Relaxed structures: amorphous Zr53Hf34P13

A learned potential made each cell by melting and quenching, and DFT then relaxed it at 0 K.

A cell of the glass, with its volume free (Hf33P12Zr51), relaxed in r2SCAN:
96
Lattice="12.7457 0 0 0 12.7457 0 0 0 12.7457" pbc="T T T"
Hf 7.01 6.905 0.072
Zr 1.252 1.602 0.26
Zr 4.134 9.09 0.646
Hf 7.549 9.894 0.745
Zr 0.342 10.003 0.737
Zr 11.455 3.09 1.082
Zr 11.337 5.977 1.412
Zr 1.734 7.146 1.354
Hf 5.924 12.558 1.64
Zr 2.799 11.908 1.675
Zr 8.704 0.915 1.909
P 0.14 12.426 1.923
Zr 2.133 4.267 1.955
Zr 5.713 4.737 1.961
Zr 10.357 10.959 2.111
Zr 4.041 2.105 2.229
P 6.675 2.427 2.243
Zr 8.519 7.452 2.604
Zr 8.947 3.956 2.725
Zr 4.828 7.219 2.79
Hf 11.995 8.427 3.085
Zr 11.126 1.177 3.224
Hf 5.524 9.984 3.209
P 8.198 9.911 3.302
Zr 2.378 9.231 3.418
Hf 1.444 1.52 3.501
Zr 12.271 4.185 3.693
Zr 4.136 12.507 4.199
Hf 0.268 11.388 4.339
Hf 1.298 6.49 4.393
P 8.874 1.709 4.536
Zr 7.612 12.12 4.485
Zr 3.876 4.873 4.558
Zr 10.204 6.361 4.557
Hf 6.279 2.464 4.709
Zr 6.894 5.652 4.872
Zr 10.277 9.745 5.032
P 3.589 2.193 5.108
P 12.348 1.901 5.391
Hf 4.241 8.288 5.534
Hf 7.321 8.644 5.513
Hf 10.033 3.614 5.842
P 5.632 10.734 5.755
Hf 0.481 8.846 5.886
Hf 10.543 12.714 5.941
Zr 1.326 3.813 6.056
Hf 2.799 10.845 6.217
Zr 1.729 0.85 6.805
Zr 5.245 0.452 6.865
Zr 11.968 6.109 6.912
Hf 8.184 1.366 7.071
Hf 8.716 6.337 7.084
Zr 8.217 11.092 7.245
Zr 2.205 6.674 7.326
Zr 3.982 3.558 7.366
Zr 6.988 4.003 7.628
Zr 5.645 6.741 7.629
Hf 12.506 11.074 7.731
Zr 11.698 1.825 8.039
Zr 10.287 8.869 8.009
P 7.615 8.545 8.112
Hf 5.42 10.008 8.215
P 0.085 8.276 8.482
Zr 2.481 9.42 8.717
Hf 10.056 4.369 8.859
Zr 0.605 4.426 9.009
Hf 3.405 12.246 9.042
Hf 6.842 12.521 9.366
Hf 10.156 12.156 9.504
Zr 5.372 2.25 9.624
Zr 3.529 5.376 9.662
Hf 2.265 2.15 9.781
Zr 8.586 2.282 9.973
Zr 8.42 6.851 10.047
Hf 0.414 12.698 10.113
Zr 11.493 6.551 10.19
Zr 8.086 9.92 10.336
Zr 5.09 8.035 10.544
Hf 6.351 4.92 10.585
Zr 11.948 9.764 10.581
Hf 1.734 7.617 10.79
Zr 11.677 2.647 10.916
Zr 2.413 10.674 11.403
Hf 5.423 10.93 11.528
Hf 3.968 0.632 11.854
Zr 0.824 4.955 12.009
Hf 8.016 12.555 11.99
Hf 3.659 3.435 12.051
Hf 9.256 4.772 12.09
P 9.877 10.721 12.106
P 9.428 2.102 12.436
Zr 3.945 6.178 12.446
P 12.504 7.624 12.388
Zr 6.696 2.534 12.494
Hf 11.25 0.106 12.595
Zr 9.945 8.147 12.629

A cell of the glass, with its volume free (Hf34P14Zr54), relaxed in r2SCAN:
102
Lattice="12.9403 0 0 0 12.9403 0 0 0 12.9403" pbc="T T T"
Zr 6.913 3.711 0.01
Hf 3.792 2.546 0.109
P 4.705 5.358 0.097
Zr 0.801 10.637 0.082
Zr 12.539 2.883 0.396
Zr 3.486 12.397 0.528
Zr 2.047 5.001 0.621
Zr 10.983 6.496 0.576
Hf 6.168 0.646 0.68
Zr 9.111 11.812 0.692
P 6.292 8.722 0.878
Zr 1.028 7.766 1.02
Zr 11.191 9.631 1.242
Hf 9.261 1.538 1.384
Zr 4.08 7.459 1.647
Zr 7.145 6.308 1.667
P 2.718 9.887 1.748
Hf 12.414 12.508 1.906
Zr 9.433 4.428 2.099
Zr 5.218 10.787 2.317
Zr 8.317 9.855 2.417
Zr 1.818 2.281 2.518
Zr 4.576 4.463 2.575
Zr 12.398 5.019 2.622
Hf 6.878 2.8 2.692
P 12.049 7.719 2.913
Hf 2.199 12.133 3.142
Zr 11.641 1.968 3.25
Hf 7.435 12.887 3.334
Zr 4.538 0.881 3.476
Zr 0.625 9.843 3.575
Zr 2.154 6.041 3.719
Zr 9.44 7.395 3.69
Hf 6.268 8.301 3.757
Zr 10.134 12.281 3.852
Hf 3.479 9.062 4.219
Hf 9.1 2.529 4.495
Zr 7.658 5.246 4.783
Hf 10.999 9.642 4.786
P 2.262 1.126 5.016
Zr 0.377 3.336 5.038
Hf 3.555 3.375 5.071
Zr 10.626 4.842 5.333
Zr 12.929 12.682 5.283
Zr 4.79 6.227 5.398
Hf 12.638 7.068 5.425
Zr 5.668 11.58 5.431
Zr 6.352 2.556 5.635
Zr 8.184 10.113 5.6
P 7.454 7.576 6.023
Zr 2.741 11.339 6.061
Zr 8.372 0.292 6.352
Hf 11.18 1.854 6.575
Hf 1.947 5.21 6.584
Zr 2.326 7.978 6.602
Hf 10.046 7.599 6.934
Hf 5.313 9.012 6.859
Hf 4.279 0.922 6.982
Zr 0.073 9.976 7.223
Hf 1.425 2.158 7.319
Hf 8.878 3.721 7.467
Hf 10.334 11.202 7.54
Zr 4.781 3.95 7.707
Zr 12.125 4.673 7.816
P 12.352 0.072 8.035
P 4.537 11.336 8.08
Hf 7.062 6.144 8.209
Hf 7.257 11.685 8.54
Zr 1.966 12.551 8.733
Hf 6.614 1.71 8.756
Zr 4.223 6.933 8.823
Zr 0.186 7.351 8.783
Zr 8.228 8.822 9.044
P 11.023 9.092 9.042
Zr 9.827 0.979 9.206
Zr 2.54 9.682 9.244
Zr 1.957 4.833 9.466
P 10.524 3.797 9.607
Zr 3.198 2.049 9.843
Zr 5.551 9.47 9.821
Zr 12.691 2.137 10.006
Zr 9.884 6.454 10.073
Zr 12.52 11.368 10.07
Zr 7.8 3.923 10.226
Hf 4.794 4.564 10.574
Zr 4.781 12.546 10.561
Zr 9.654 10.769 10.855
P 2.365 11.482 11.127
P 5.7 2.097 11.236
Hf 12.605 5.274 11.218
Hf 8.032 0.682 11.397
Hf 6.324 6.92 11.504
Hf 2.945 7.022 11.452
Hf 11.951 8.375 11.482
P 1.553 3.255 11.566
Hf 10.065 3.408 12.04
Hf 11.216 0.354 12.148
Hf 1.27 0.648 12.186
Hf 6.731 10.824 12.189
Zr 3.98 9.599 12.302
P 8.635 5.66 12.408
Zr 8.741 8.396 12.582

A cell of the glass, with its volume free (Hf33P12Zr51), relaxed in r2SCAN:
96
Lattice="12.743 0 0 0 12.743 0 0 0 12.743" pbc="T T T"
P 5.251 5.94 0.028
Zr 8.945 1.767 0.076
Zr 2.34 9.063 0.101
Hf 7.473 9.546 0.235
Hf 10.392 7.074 0.643
Hf 6.876 3.923 0.67
P 0.388 7.168 0.677
Zr 6 1.059 0.897
Hf 12.393 4.588 0.875
Hf 11.434 12.56 1.232
P 2.201 3.929 1.329
Zr 4.571 8.222 1.57
Zr 9.91 9.899 1.817
Zr 8.339 12.137 1.841
Zr 0.973 1.512 1.91
Zr 1.409 11.259 1.856
Zr 9.268 4.669 2.278
Zr 4.45 4.89 2.261
Zr 6.95 6.575 2.377
Zr 4.511 11.463 2.361
Hf 2.03 6.49 2.554
P 8.153 2.031 2.662
Hf 10.911 2.345 2.679
Hf 3.84 2.045 2.803
Zr 12.286 8.406 2.885
Hf 6.953 9.65 3.213
Zr 9.421 7.576 3.646
Zr 11.784 5.179 3.91
Hf 2.157 9.429 3.899
Zr 1.489 3.699 4.003
Zr 6.545 3.424 4.143
Zr 12.17 11.403 4.109
Hf 6.333 0.134 4.239
Zr 4.418 7.412 4.362
Zr 2.719 12.594 4.593
Zr 9.357 0.39 4.678
P 8.026 5.544 4.685
Zr 9.284 10.11 4.93
Zr 12.446 1.301 5.225
Zr 4.908 10.325 5.242
Zr 9.423 3.344 5.275
Zr 4.069 4.475 5.283
Hf 1.569 6.8 5.339
P 4.71 1.828 5.519
Hf 7.074 7.865 5.797
Zr 12.145 8.933 5.979
Zr 10.221 6.217 6.181
P 1.914 4.632 6.669
Hf 2.23 2.044 6.796
Zr 12.174 3.823 6.856
Zr 2.474 9.317 6.858
Zr 10.758 11.665 6.939
Zr 7.362 1.638 6.998
P 10.288 1.555 7.062
Zr 7.44 11.115 7.102
Hf 1.046 11.933 7.093
Zr 7.207 4.906 7.218
Zr 4.464 12.45 7.177
Hf 4.251 6.473 7.44
Zr 9.463 8.729 7.611
Zr 0.235 6.624 7.904
Zr 4.869 2.98 8.081
Hf 5.003 9.437 8.275
Zr 12.443 1.326 8.859
Hf 9.695 3.329 8.862
Hf 7.012 7.456 8.885
Zr 12.05 9.921 9.117
P 9.507 10.793 9.149
Hf 2.335 4.499 9.248
Zr 10.135 6.339 9.206
Hf 8.861 0.514 9.46
Hf 2.57 7.795 9.548
Zr 5.664 0.143 9.747
Zr 2.983 11.073 9.744
Hf 2.952 1.441 9.8
P 7.909 5.092 9.82
Hf 12.247 4.274 10.023
Zr 5.198 5.313 10.144
Zr 7.156 10.282 10.178
Zr 6.995 2.76 10.536
P 1.101 9.58 10.766
Zr 12.592 7.145 10.923
Hf 9.688 8.724 10.965
Hf 5.005 8.177 11.236
Zr 0.553 12.226 11.409
Zr 11.262 1.876 11.564
Hf 10.008 11.624 11.659
Hf 1.309 2.705 11.816
Hf 9.766 4.581 11.776
P 7.412 12.378 11.827
Hf 7.636 6.697 11.918
Hf 4.195 3.174 12.178
Zr 2.575 5.92 12.248
Hf 4.95 10.96 12.208
Zr 12.062 9.661 12.647
Hf 3.125 0.379 12.7

A cell of the glass, with its volume free (Hf35P14Zr54), relaxed in r2SCAN:
103
Lattice="13.0314 0 0 0 13.0314 0 0 0 13.0314" pbc="T T T"
P 3.781 6.229 0.005
Zr 4.309 1.357 0.14
Zr 10.042 10.762 0.093
Zr 11.114 0.832 0.221
Zr 1.266 0.531 0.398
Hf 7.381 12.709 0.563
P 7.868 9.407 0.772
Hf 9.505 7.473 1.207
Hf 5.526 10.326 1.202
Hf 2.823 11.17 1.222
Zr 10.034 3.744 1.33
P 11.749 9.042 1.285
Hf 6.809 2.614 1.51
Zr 12.105 6.242 1.605
Zr 4.018 7.821 2.029
Hf 7.464 5.338 2.108
Zr 4.462 4.769 2.199
Zr 12.149 11.632 2.237
Zr 12.719 2.302 2.341
Zr 1.086 8.668 2.518
Hf 2.952 2.25 2.702
Zr 1.43 5.209 2.746
Zr 5.046 12.81 2.947
Hf 9.93 0.913 2.998
Hf 8.383 11.203 2.967
Hf 6.877 8.156 3.05
P 7.421 0.837 3.303
Hf 1.647 12.635 3.55
Zr 10.886 9.031 3.749
Hf 3.57 10.119 4.037
P 12.303 0.417 4.148
Zr 11.353 4.458 4.071
P 6.11 10.499 4.077
Zr 9.135 6.629 4.158
Hf 5.584 2.549 4.424
Hf 8.44 3.389 4.462
Hf 5.755 5.691 4.688
Hf 2.882 7.343 4.78
Zr 12.925 6.973 4.93
Zr 0.881 2.386 5.034
Zr 2.987 4.349 5.205
Zr 0.499 9.993 5.173
Zr 10.627 11.715 5.199
Hf 3.41 1.025 5.536
Zr 8.175 9.599 5.486
Zr 8.163 0.374 5.831
Hf 10.968 1.882 5.766
P 2.557 11.658 5.919
Hf 5.394 8.335 6.385
Zr 5.242 11.526 6.418
P 6.762 3.87 6.496
Hf 0.364 12.864 6.519
Zr 10.527 6.092 6.608
Zr 0.028 4.58 6.796
Hf 10.918 9.177 6.844
Hf 7.562 6.31 6.949
Hf 2.684 9.527 7.229
P 9.111 11.142 7.345
Hf 4.637 5.2 7.499
Zr 5.626 1.687 7.596
Zr 9.3 3.378 7.568
Zr 1.701 6.699 7.611
Zr 2.371 2.964 7.879
Zr 10.478 0.116 8.243
Zr 8.038 8.92 8.44
Zr 3.269 12.752 8.428
Hf 12.432 2.261 8.481
P 3.974 7.601 8.536
Hf 7.086 11.982 8.79
P 8.149 1.403 8.897
Zr 0.06 10.394 8.865
P 11.294 4.657 8.956
Zr 11.914 7.397 8.98
P 0.643 13.004 9.052
Zr 6.791 4.02 9.365
Hf 9.082 5.928 9.395
Zr 4.759 10.01 9.353
Hf 6.256 7.088 9.77
Zr 10.195 10.323 9.882
Zr 0.742 4.762 10.005
Zr 1.707 8.483 10.144
Zr 4.019 2.643 10.265
Hf 3.53 5.947 10.5
Zr 10.075 2.729 10.647
Zr 1.289 1.767 10.89
Zr 2.235 11.616 11.001
Zr 12.002 12.542 11.003
Zr 8.965 12.85 11.045
Zr 6.71 1.71 11.198
Hf 7.13 10.195 11.328
Zr 8.946 7.997 11.456
Hf 5.088 12.178 11.476
Zr 11.077 5.608 11.679
Hf 11.761 8.387 11.799
Zr 8.153 4.707 12.172
Hf 3.675 8.916 12.217
Zr 5.38 4.219 12.305
Zr 1.234 6.787 12.622
Hf 12.63 3.543 12.696
Zr 0.458 10.38 12.687
P 8.732 1.925 12.866
Zr 2.407 3.836 12.975
Hf 6.239 7.358 12.997

A cell of the glass, with its volume free (Hf33P12Zr52), relaxed in r2SCAN:
97
Lattice="12.7792 0 0 0 12.7792 0 0 0 12.7792" pbc="T T T"
Zr 3.861 3.164 0.002
Zr 6.194 8.248 0.013
Hf 2.394 0.683 0.121
Hf 0.841 4.494 0.096
Hf 8.61 6.071 0.163
P 11.809 9.045 0.384
P 8.203 3.404 0.493
Zr 1.108 7.438 0.593
Zr 0.958 10.826 0.585
Zr 7.521 11.282 0.55
Hf 9.509 1.014 0.971
Zr 4.401 11.136 1.093
Hf 6.057 4.746 1.224
P 8.346 8.693 1.578
Zr 6.742 1.477 1.791
Zr 10.944 3.887 1.766
Zr 10.329 10.721 1.794
Zr 10.565 7.288 2.032
P 5.095 7.038 2.079
Hf 3.138 8.729 2.2
Zr 1.416 2.508 2.307
Zr 3.092 5.15 2.356
Hf 4.076 1.137 2.539
Hf 12.094 0.274 2.676
Hf 12.74 9.195 3.032
Zr 1.822 11.73 3.022
P 6.071 11.953 3.045
Hf 7.618 6.646 3.095
Hf 6.18 9.318 3.096
Zr 8.108 3.696 3.2
Hf 0.241 6.005 3.205
Zr 8.61 12.2 3.654
Hf 9.036 9.211 4.149
Zr 10.068 1.782 4.173
Zr 5.307 3.581 4.17
Hf 4.034 10.932 4.33
Hf 12.538 3.428 4.477
Hf 10.116 5.322 4.599
Zr 4.872 6.474 4.661
Zr 1.93 7.889 4.895
Hf 11.217 11.018 5.044
Zr 6.008 0.912 5.099
Hf 2.591 1.162 5.113
Zr 2.518 4.368 5.117
P 7.345 5.318 5.357
Zr 11.375 8.04 5.505
Hf 6.812 10.887 5.725
Zr 12.497 0.67 5.811
Hf 1.455 10.809 5.909
Zr 7.193 7.878 6.31
Hf 7.697 2.95 6.423
Zr 12.509 5.681 6.516
Zr 4.206 8.768 6.526
Zr 9.285 0.163 6.783
Zr 10.8 3.108 6.841
Hf 4.349 2.606 7.164
Hf 4.239 12.229 7.236
Zr 9.243 9.778 7.283
Zr 1.341 3.137 7.492
Zr 9.14 5.624 7.547
Zr 2.869 5.894 7.545
Hf 6.021 5.355 7.713
Zr 0.86 8.315 7.698
Hf 1.639 0.289 7.967
Zr 11.978 11.073 8.161
Hf 6.636 0.445 8.259
Zr 6.058 10.024 8.475
Zr 11.117 7.444 8.945
Hf 2.814 10.138 8.871
P 6.199 2.949 9.03
Zr 8.917 2.746 9.161
Zr 11.779 1.245 9.327
Hf 11.955 4.453 9.423
Zr 4.526 7.469 9.589
Zr 7.975 7.645 9.638
P 10.374 9.81 9.732
Zr 3.995 4.405 9.876
Hf 8.608 11.774 9.968
Zr 4.053 1.282 10.066
P 9.54 5.482 10.211
Hf 1.451 6.441 10.372
Zr 1.481 2.601 10.587
Zr 0.153 9.204 10.717
Hf 1.236 12.169 10.658
Zr 6.93 4.848 10.84
Zr 5.298 11.5 10.826
P 7.199 9.831 10.983
P 9.847 0.976 11.119
Zr 7.136 1.634 11.384
Zr 10.276 3.461 11.7
Zr 11.121 11.483 11.745
Hf 3.102 9.213 11.795
Zr 11.444 6.459 11.913
Zr 9.444 8.972 11.994
Zr 3.783 6.326 12.502
P 5.018 0.707 12.637
Hf 12.275 1.387 12.605

A cell of the glass, with its volume free (Hf35P14Zr54), relaxed in r2SCAN:
103
Lattice="13.0296 0 0 0 13.0296 0 0 0 13.0296" pbc="T T T"
Zr 1.373 6.118 0.096
Zr 9.503 10.042 0.081
Hf 11.493 7.661 0.199
Zr 11.839 4.319 0.25
Zr 3.617 8.431 0.349
Hf 0.026 11.686 0.333
Hf 6.099 5.566 0.428
P 6.403 3.052 0.655
Zr 5.499 0.69 1.02
Zr 10.901 1.048 0.951
Zr 8.141 12.575 1.046
P 7.104 10.181 1.068
Zr 8.975 3.518 1.171
Zr 8.73 6.882 1.33
Hf 3.763 3.211 1.526
Zr 0.638 1.281 1.574
Zr 0.857 8.878 1.594
Hf 2.857 11.227 1.554
P 12.764 6.354 2.024
Hf 6.053 8.14 2.226
Zr 3.588 6.067 2.349
Zr 11.106 11.089 2.376
P 11.491 3.003 2.595
Zr 0.978 3.947 2.823
Zr 5.478 11.131 2.986
Zr 6.305 3.098 3.298
P 8.287 4.91 3.314
Hf 10.78 5.444 3.308
Zr 8.504 10.281 3.342
P 9.591 12.946 3.293
Zr 0.646 11.392 3.429
Zr 11.494 8.357 3.486
Zr 3.164 0.872 3.6
Zr 3.325 8.761 3.639
Hf 6.985 0.319 3.829
Zr 9.325 2.393 4.046
Zr 12.162 0.852 4.227
Hf 6.014 5.889 4.168
Hf 1.038 6.592 4.202
P 3.065 11.318 4.343
Hf 8.648 7.363 4.428
Hf 3.566 3.874 4.584
P 5.125 1.709 5.153
Zr 6.093 8.886 5.185
P 1.429 2.244 5.33
Zr 12.048 3.702 5.305
P 7.161 11.249 5.338
Zr 11.73 10.595 5.775
Hf 8.945 4.724 5.948
Zr 1.123 9.032 5.868
Zr 3.671 6.656 5.954
Hf 4.779 12.269 5.996
Zr 9.465 12.436 5.962
Zr 11.316 6.867 6.109
Hf 1.544 12.361 6.332
Zr 7.452 1.465 6.531
Hf 5.904 3.864 6.512
P 11.947 0.083 6.6
Hf 8.839 9.346 6.649
Zr 1.368 4.724 6.714
Hf 10.324 2.189 7.048
Zr 6.736 6.694 7.017
Hf 3.394 1.771 7.073
Hf 3.95 9.46 7.278
Zr 0.283 2.018 7.881
Hf 6.884 11.575 7.893
Hf 11.647 4.653 8.16
Zr 11.724 8.683 8.373
Hf 9.234 6.643 8.548
Zr 1.788 7.109 8.511
Zr 3.912 4.506 8.553
P 4.531 7.173 8.617
Zr 1.419 10.098 8.739
Hf 8.287 3.639 8.886
Zr 11.973 12.149 8.904
Zr 5.893 1.582 9.039
P 1.541 12.83 9.002
Hf 6.75 8.897 9.118
Hf 4.128 11.992 9.116
Hf 8.94 0.62 9.164
Zr 9.405 10.552 9.331
Hf 1.056 4.358 9.953
Zr 2.851 1.767 10.084
Zr 6.44 5.822 10.11
Zr 3.982 9.177 10.349
Zr 10.902 2.814 10.536
Zr 11.969 6.313 10.641
Hf 7.122 11.903 10.886
Zr 9.532 8.118 10.995
Hf 11.891 10.053 11.12
Zr 3.64 6.034 11.196
P 5.031 0.549 11.284
Zr 0.077 0.918 11.342
Hf 1.229 8.387 11.434
Zr 1.999 11.32 11.374
Hf 4.915 3.28 11.581
Zr 9.13 5.211 11.604
Hf 10.159 12.614 11.575
Zr 7.873 1.996 11.654
Zr 6.693 8.264 12.166
Hf 1.628 3.303 12.561
Zr 5.084 11.046 12.648
Hf 2.914 0.702 12.88
